Relaxed point defects in Bi3SbS6 (P21/m)

Each is one defect in a periodic cell, named by the atoms that it adds and removes. Nearby atoms may have rearranged, and its site needn't be the most stable one. Unless it was free, the lattice is the bulk crystal's, which may come from another functional.

One S vacancy (Bi18S35Sb6, charge +1, atomic moments summing to 0.5 μB), relaxed in r2SCAN+rVV10:
59
Lattice="0.0472 0 11.1088 11.3305 0 0.111 0 11.8849 0" pbc="T T T"
Bi 1.788 2.985 0.322
Bi 1.792 6.947 0.336
Bi 1.803 10.909 0.338
S 7.04 2.952 0.736
S 6.982 6.86 0.775
S 6.982 10.908 0.761
S 10.758 2.984 1.55
S 10.758 6.953 1.563
S 10.769 10.906 1.563
Bi 5.66 0.982 1.878
Bi 5.621 4.92 1.854
Bi 5.65 8.901 2.018
S 2.455 1.009 2.132
S 2.44 4.954 2.135
S 2.473 8.922 2.141
S 7.982 0.983 3.476
S 7.927 4.894 3.488
S 8.001 8.882 3.45
Bi 0.208 1.023 3.677
Bi 0.195 4.969 3.677
Bi 0.216 8.944 3.681
S 5.111 10.829 4.241
S 5.088 6.977 4.26
S 1.444 3.009 4.956
S 1.432 6.946 4.957
S 1.439 10.94 4.956
Sb 7.541 2.905 5.112
Sb 7.424 6.858 5.123
Sb 7.452 10.815 5.09
Sb 4.02 8.926 5.953
Sb 4.015 1.027 6.213
Sb 3.975 4.959 6.193
S 9.91 0.99 6.27
S 9.903 4.935 6.277
S 9.914 8.906 6.259
S 6.3 4.963 7.027
S 6.264 8.914 6.994
S 6.321 0.973 7.081
Bi 11.161 2.966 7.53
Bi 11.14 6.926 7.536
Bi 11.14 10.891 7.538
S 3.379 6.852 7.708
S 3.379 11.006 7.71
S 3.377 2.975 7.829
S 8.916 2.985 9.096
S 8.891 6.955 9.1
S 8.896 10.901 9.097
Bi 5.769 2.971 9.231
Bi 5.706 6.948 9.22
Bi 5.707 10.887 9.206
S 0.613 0.988 9.657
S 0.612 4.97 9.654
S 0.62 8.924 9.665
S 4.331 8.906 10.437
S 4.398 1.008 10.501
S 4.37 4.959 10.49
Bi 9.592 0.999 10.884
Bi 9.589 4.969 10.889
Bi 9.6 8.927 10.888
